Relaxed structures: P63/mmc CaIn2P2(0001) on Fd-3m Ge(111)

1 cell of CaIn2P2(0001) on 1 of Ge(111), with [1-210] along [10-1]; the film is strained by −0.9% and −0.9% in the plane and +0.6% along its normal. The learned potential PET-MAD placed the film on the substrate, for up to three pairs of terminations. DFT then relaxed up to 6 Å on each side of the interface, with the rest of the substrate held and the rest of the film rigid, and the same atoms of each slab alone.

The strained slab of P63/mmc CaIn2P2(0001) alone (3 Ca, 6 In and 6 P atoms), relaxed in r2SCAN+rVV10:
15
Lattice="4.0008 0 0 -2.0004 3.4648 0 0 0 38.4" pbc="T T F"
In -0.02 2.297 7.439
P 1.98 3.452 8.645
Ca 1.981 1.142 10.439
P -0.019 2.296 12.239
In 1.981 3.451 13.428
In 1.981 3.451 16.209
P -0.019 2.296 17.398
Ca 1.981 1.141 19.2
P 1.981 3.451 21.002
In -0.019 2.296 22.191
In -0.019 2.296 24.971
P 1.981 3.451 26.161
Ca 1.979 1.144 27.993
P -0.021 2.298 29.73
In 1.981 3.45 30.997
